Relaxed crystal structures

Na2H2P2O7·6H2O (C2/c), relaxed in HSE06+D3:
{"group": "C2/c", "cell": {"a": 13.922, "b": 6.844, "c": 13.275, "beta": 117.36}, "sites": [["Na", "8f", 0.2371, 0.119, 0.2299], ["H", "8f", -0.0006, 0.0168, 0.8879], ["H", "8f", 0.0274, 0.3193, 0.6523], ["H", "8f", 0.0572, 0.1689, 0.9824], ["H", "8f", 0.1608, 0.1214, 0.8791], ["H", "8f", 0.1786, 0.2299, 0.5569], ["H", "8f", 0.2117, 0.3728, 0.4005], ["H", "8f", 0.2178, 0.4312, 0.0669], ["P", "8f", -0.0013, 0.3644, 0.3609], ["O", "4e", 0, 0.2757, 0.25], ["O", "8f", 0.0401, 0.1393, 0.9032], ["O", "8f", 0.0604, 0.211, 0.1087], ["O", "8f", 0.0709, 0.445, 0.6805], ["O", "8f", 0.1123, 0.4094, 0.4468], ["O", "8f", 0.2227, 0.1163, 0.8638], ["O", "8f", 0.2302, 0.1514, 0.6197]]}

SnPO3F (P21/c), relaxed in HSE06+D3:
{"group": "P2_1/c", "cell": {"a": 4.647, "b": 12.585, "c": 6.147, "beta": 98.69}, "sites": [["Sn", "4e", 0.0283, 0.1269, 0.2721], ["P", "4e", 0.3979, 0.6483, 0.8386], ["O", "4e", 0.2095, 0.7291, 0.7036], ["O", "4e", 0.2373, 0.5779, 0.9804], ["O", "4e", 0.3188, 0.1938, 0.544], ["F", "4e", 0.4891, 0.5714, 0.6618]]}

AsPO4 (Pnma), relaxed in HSE06+D3:
{"group": "Pnma", "cell": {"a": 8.343, "b": 5.015, "c": 7.136}, "sites": [["As", "4c", 0.247, 0.25, 0.197], ["P", "4c", 0.08, 0.25, 0.8166], ["O", "4c", 0.2318, 0.25, 0.9455], ["O", "4c", 0.423, 0.25, 0.588], ["O", "8d", 0.1005, 0.0037, 0.6858]]}

SbPO4 (P21/m), relaxed in HSE06+D3:
{"group": "P2_1/m", "cell": {"a": 4.717, "b": 6.748, "c": 5.054, "beta": 94.84}, "sites": [["Sb", "2e", 0.204, 0.25, 0.1749], ["P", "2e", 0.7215, 0.25, 0.6096], ["O", "2e", 0.3942, 0.25, 0.5523], ["O", "2e", 0.8286, 0.25, 0.3276], ["O", "4f", 0.179, 0.5697, 0.2291]]}

ZrP2O6F2 (P-3m1), relaxed in HSE06+D3:
{"group": "P-3m1", "cell": {"a": 5.441, "c": 5.871}, "sites": [["Zr", "1a", 0, 0, 0], ["P", "2d", "1/3", "2/3", 0.2686], ["O", "6i", 0.1795, 0.8205, 0.1998], ["F", "2d", "1/3", "2/3", 0.5311]]}

SrH4P2O6 (P-1), relaxed in HSE06+D3:
{"group": "P-1", "cell": {"a": 5.792, "b": 7.145, "c": 7.816, "alpha": 96.67, "beta": 104.77, "gamma": 107.02}, "sites": [["Sr", "2i", 0.1648, 0.2869, 0.4586], ["H", "2i", 0.0867, 0.7287, 0.0828], ["H", "2i", 0.2694, 0.0336, 0.9407], ["H", "2i", 0.3443, 0.6042, 0.9433], ["H", "2i", 0.4416, 0.0525, 0.7119], ["P", "2i", 0.1732, 0.7611, 0.2712], ["P", "2i", 0.4514, 0.7269, 0.8376], ["O", "2i", 0.0732, 0.5707, 0.3325], ["O", "2i", 0.0996, 0.9276, 0.352], ["O", "2i", 0.2764, 0.1403, 0.0364], ["O", "2i", 0.2922, 0.8594, 0.7855], ["O", "2i", 0.4719, 0.8183, 0.3173], ["O", "2i", 0.4875, 0.6037, 0.6847]]}
